Relaxed surfaces of Ta2O5 (C2/m)

Miller indices refer to the conventional cell with roughly a = 24.1 Å, b = 3.8 Å, c = 10.4 Å, beta = 97.0°. A slab's termination, or an adsorbate's site, needn't be the most stable one. Unless it was free, the lattice is the bulk crystal's, which may come from another functional.

A (100) slab (20 O and 8 Ta atoms), relaxed in r2SCAN+rVV10:
28
Lattice="3.795 0 0 0 10.3845 0 0 0 27.1335" pbc="T T F"
O 0 10.345 7.432
Ta 0 0.387 9.084
O 1.897 0.572 9.55
O 0 2.466 9.557
O 0 9.161 10.361
Ta 0 2.799 11.302
O 0 4.796 11.41
O 0 0.997 11.991
O 1.897 2.912 11.97
Ta 0 9.468 12.14
O 0 7.445 12.553
O 1.897 9.417 12.702
Ta 0 5.717 13.013
O 1.897 5.32 13.458
O 0 3.385 13.676
Ta 1.897 2.988 14.12
O 0 9.672 14.431
O 1.897 1.26 14.58
Ta 1.897 9.622 14.994
O 1.897 7.708 15.142
O 0 5.793 15.163
O 1.897 3.909 15.723
Ta 1.897 5.906 15.832
O 1.897 9.928 16.772
O 1.897 6.238 17.576
O 0 8.133 17.584
Ta 1.897 8.318 18.05
O 1.897 8.744 19.701
